Relaxed surfaces of Ca3Ge2 (R-3)

Miller indices refer to the conventional cell with roughly a = 9.2 Å, c = 16.9 Å. A slab's termination, or an adsorbate's site, needn't be the most stable one. Unless it was free, the lattice is the bulk crystal's, which may come from another functional.

A (0001) slab (36 Ca and 24 Ge atoms), relaxed in r2SCAN:
60
Lattice="9.2169 0 0 0 15.9641 0 0 0 26.4131" pbc="T T F"
Ca 9.207 0.016 7.59
Ca 3.423 5.086 8.831
Ca 2.681 10.439 8.814
Ca 3.381 0.568 8.938
Ca 7.784 8.403 8.868
Ca 7.07 2.698 8.968
Ca 7.984 12.764 8.963
Ge 0.866 2.46 9.101
Ge 1.718 13.996 9.063
Ge 6.649 15.514 9.1
Ge 6.331 5.854 9.237
Ge 1.842 7.54 9.194
Ge 5.61 10.573 9.191
Ca 4.61 13.339 9.745
Ca 0.003 5.286 9.804
Ca 4.579 8 10.611
Ca 0.03 15.958 10.905
Ge 2.527 5.913 11.526
Ge 7.378 7.185 11.525
Ge 3.885 10.835 11.467
Ge 7.195 13.875 11.53
Ge 2.887 15.28 11.517
Ge 8.403 2.8 11.559
Ca 5.756 0.495 11.908
Ca 2.156 2.831 11.895
Ca 1.445 12.671 11.88
Ca 5.797 4.716 11.972
Ca 1.051 8.465 11.969
Ca 6.813 10.746 11.966
Ca 9.169 5.328 13.214
Ca 4.656 13.296 13.199
Ca 7.012 7.879 14.447
Ca 3.558 10.16 14.445
Ca 8.028 13.909 14.441
Ca 8.069 2.165 14.505
Ca 3.163 5.954 14.533
Ca 2.452 15.794 14.518
Ge 1.721 3.345 14.896
Ge 6.631 4.75 14.883
Ge 0.724 7.79 14.946
Ge 6.447 11.439 14.888
Ge 2.081 12.712 14.887
Ge 5.422 15.825 14.854
Ca 4.578 2.667 15.508
Ca 0.029 10.625 15.802
Ca 4.605 13.338 16.609
Ca 9.215 5.285 16.669
Ge 8.216 8.052 17.222
Ge 2.766 11.085 17.219
Ge 7.495 12.771 17.176
Ge 3.742 0.2 17.312
Ge 7.176 3.111 17.313
Ge 2.89 4.628 17.35
Ca 5.841 5.861 17.45
Ca 6.756 15.927 17.445
Ca 1.227 2.093 17.475
Ca 6.042 10.222 17.545
Ca 1.927 8.186 17.599
Ca 1.186 13.539 17.582
Ca 4.618 2.645 18.823

A (0001) slab (18 Ca and 12 Ge atoms), relaxed in r2SCAN with the first 14 atoms held:
30
Lattice="9.2169 0 0 -4.6084 7.982 0 0 0 25.1641" pbc="T T F"
Ge 3.778 0.166 10.235
Ge 7.184 3.189 10.235
Ge 2.863 4.627 10.235
Ca 6.76 0.138 10.708
Ca 1.348 2.059 10.708
Ca 5.717 5.786 10.708
Ca 4.608 2.661 11.958
Ca -1.348 3.263 13.207
Ca 2.457 5.184 13.207
Ca -1.109 7.518 13.207
Ge 6.354 0.694 13.68
Ge 2.033 2.132 13.68
Ge 5.438 5.155 13.68
Ca 0 0 14.26
Ca -1.166 2.333 7.58
Ca 3.17 5.806 7.58
Ca -2.005 7.825 7.58
Ge 1.754 3.236 7.952
Ge -2.683 4.845 7.952
Ge 0.929 7.883 7.952
Ca 4.608 2.661 8.499
Ca 0 5.321 9.38
Ca 4.608 2.661 15.42
Ge 2.562 0.524 16.035
Ge 7.482 1.956 16.035
Ge 3.781 5.502 16.035
Ca 1.195 3.254 16.222
Ca -2.388 5.32 16.222
Ca 1.193 7.39 16.222
Ca 0 0 17.549

A (10-10) slab (36 Ca and 24 Ge atoms), relaxed in r2SCAN:
60
Lattice="9.2169 0 0 0 17.0896 0 0 0 24.391" pbc="T T F"
Ca 4.92 9.752 7.252
Ca 3.682 4.493 7.745
Ca 5.573 1.091 7.759
Ca 0.302 6.417 7.839
Ge 3.201 7.437 7.825
Ca 0.104 2.442 8.223
Ge 7.723 9.122 8.181
Ge 3.816 12.5 8.24
Ca 1.452 9.823 8.321
Ge 5.473 15.15 8.326
Ca 2.607 15.527 8.36
Ge 6.717 3.899 8.497
Ca 6.839 12.57 8.462
Ge 2.86 1.744 8.85
Ca 5.979 6.874 8.97
Ge 1.876 4.029 10.081
Ge 7.272 1.726 10.219
Ca 7.88 15.777 10.173
Ge 8.612 7.785 10.327
Ca 1.199 12.623 10.502
Ca 2.367 7.013 10.693
Ca 4.606 17.042 10.808
Ca 4.75 3.365 10.906
Ca 4.601 13.643 10.917
Ca 8.301 4.632 10.953
Ca 7.031 10.178 11.121
Ge 0.853 9.691 11.233
Ge 2.013 15.373 11.292
Ca 1.311 1.274 11.457
Ge 7.482 13.109 11.608
Ge 6.343 15.374 12.783
Ca 3.297 10.119 12.934
Ge 2.595 13.11 13.099
Ge 3.756 1.702 13.158
Ca 6.794 1.215 13.27
Ca 5.524 6.761 13.438
Ca 9.075 8.028 13.485
Ca 0.008 14.84 13.474
Ca 0.003 11.441 13.583
Ca 2.241 4.38 13.698
Ca 3.409 15.86 13.889
Ge 5.214 3.608 14.064
Ge 6.554 9.667 14.172
Ca 5.946 12.705 14.218
Ge 2.732 7.364 14.31
Ca 7.846 4.52 15.421
Ge 1.749 9.649 15.541
Ge 7.108 7.494 15.894
Ca 6.987 15.913 15.929
Ca 2.002 12.956 16.031
Ca 3.156 1.57 16.07
Ge 8.353 13.333 16.065
Ge 6.102 2.271 16.21
Ca 4.504 8.952 16.168
Ge 0.793 15.982 16.151
Ge 1.408 3.956 16.566
Ca 4.307 4.976 16.552
Ca 0.926 6.9 16.646
Ca 8.253 10.302 16.632
Ca 8.905 1.641 17.139

A (11-20) slab (54 Ca and 36 Ge atoms), relaxed in r2SCAN:
90
Lattice="12.0714 0 0 4.0067 15.0671 0 0 0 28.8453" pbc="T T F"
Ca 10.562 3.076 7.742
Ca 2.084 7.055 7.667
Ca 4.776 12.559 7.821
Ge 12.385 5.018 8.81
Ca 10.566 7.274 8.795
Ge 14.116 11.865 8.88
Ca 8.921 12.674 8.935
Ca 6.941 5.116 8.971
Ca 12.741 14.534 8.954
Ge 4.589 6.952 9.229
Ge 12.798 9.412 9.221
Ge 6.498 14.477 9.168
Ca 1.632 2.402 9.539
Ge 8.344 2.439 9.494
Ge 10.32 10.094 9.51
Ca 5.386 1.469 9.846
Ca 7.415 9.02 9.847
Ca 3.703 9.722 9.92
Ge 10.832 1.269 10.055
Ge 4.403 4.337 10.278
Ge 6.369 11.863 10.259
Ca 2.135 6.209 10.937
Ca 3.969 13.71 10.908
Ca 10.401 4.184 11.035
Ca 12.285 11.689 11.151
Ge 8.456 6.517 11.264
Ge 10.395 14.032 11.272
Ca 8.644 0.797 12.135
Ca 7.017 3.757 12.066
Ca 5.451 6.761 12.099
Ca 10.716 8.38 12.077
Ca 8.99 11.293 12.089
Ca 7.387 14.308 12.053
Ge 5.619 1.066 12.859
Ge 7.673 8.608 12.884
Ca 3.679 3.403 13.167
Ca 5.678 10.92 13.231
Ca 12.063 1.423 13.502
Ca 14.111 8.972 13.624
Ge 9.576 3.187 13.893
Ge 11.571 10.684 13.891
Ca 8.669 6.072 14.23
Ge 3.297 6.267 14.168
Ge 5.301 13.801 14.168
Ca 10.638 13.6 14.257
Ca 12.443 5.229 14.615
Ca 14.481 12.767 14.589
Ge 5.743 5.034 14.678
Ge 7.746 12.566 14.677
Ge 9.541 0.617 14.955
Ge 11.537 8.113 14.952
Ca 7.001 2.328 15.221
Ca 9.049 9.878 15.343
Ca 3.363 0.381 15.614
Ca 5.362 7.897 15.678
Ge 1.368 2.692 15.961
Ge 3.421 10.234 15.986
Ca 3.589 4.539 16.747
Ca 12.468 10.503 16.711
Ca 0.05 0.007 16.756
Ca 10.396 2.92 16.768
Ca 2.023 7.544 16.779
Ca 5.66 12.059 16.793
Ge 12.656 4.783 17.581
Ge 14.723 12.335 17.573
Ca 12.833 14.679 17.695
Ca 10.711 7.116 17.811
Ca 6.905 5.091 17.908
Ca 9.079 12.657 17.937
Ge 4.637 6.963 18.567
Ge 6.678 14.504 18.586
Ge 10.28 10.031 18.791
Ca 5.338 1.578 18.925
Ca 1.626 2.28 18.999
Ca 3.655 9.832 19
Ge 10.792 1.206 19.335
Ca 7.409 8.898 19.306
Ge 12.768 8.862 19.352
Ge 8.314 1.888 19.625
Ge 4.452 4.348 19.616
Ge 6.549 11.89 19.677
Ca 2.1 6.184 19.875
Ca 12.378 11.833 19.891
Ca 4.126 13.694 19.91
Ge 8.727 6.282 20.035
Ge 11.002 14.502 19.965
Ca 10.546 4.027 20.051
Ca 8.272 13.808 21.024
Ca 10.55 8.225 21.103
Ca 6.956 4.245 21.178

A (02-21) slab (27 Ca and 18 Ge atoms), relaxed in r2SCAN with the first 18 atoms held:
45
Lattice="9.2169 0 0 -4.6084 11.6996 0 0 0 27.284" pbc="T T F"
Ca 3.261 1.353 11.396
Ca 0 0 11.699
Ca 1.348 10.346 12.001
Ca 5.717 4.437 12.258
Ca 0 3.305 12.471
Ge 6.641 1.557 12.605
Ge 2.863 3.712 13.279
Ca 2.457 6.732 13.413
Ge 5.438 7.187 13.548
Ge 3.778 9.455 13.737
Ca -2.457 9.91 13.871
Ge 1.746 1.23 14.005
Ge 7.184 3.385 14.679
Ca 4.608 1.637 14.813
Ca 8.108 0.506 15.026
Ca -1.348 6.295 15.283
Ca 4.608 4.942 15.585
Ca 1.348 3.589 15.888
Ca 3.858 8.167 7.703
Ca -0.409 6.5 7.88
Ca -3.601 11.37 8.453
Ge -2.485 8.54 8.624
Ca 0.084 10.009 8.576
Ge 2.876 10.429 9.341
Ca 7.098 1.789 9.62
Ge 0.783 2.352 9.671
Ge 1.815 7.881 9.84
Ge -0.88 4.484 9.882
Ca 2.118 4.9 10.23
Ge -1.954 10.219 10.73
Ca 4.678 8.42 10.961
Ca -1.071 7.28 11.151
Ca 4.445 8.219 16.287
Ca 0.985 9.444 16.506
Ge 1.895 6.427 16.556
Ca -2.023 11.677 17.181
Ge -1.969 8.737 17.264
Ge 5.504 0.623 17.459
Ge 3.895 2.587 17.668
Ca 6.796 3.272 17.674
Ge 6.332 6.247 17.913
Ca -0.126 6.932 18.739
Ge 2.517 8.068 18.654
Ca 3.584 5.297 18.826
Ca 5.289 8.508 19.469
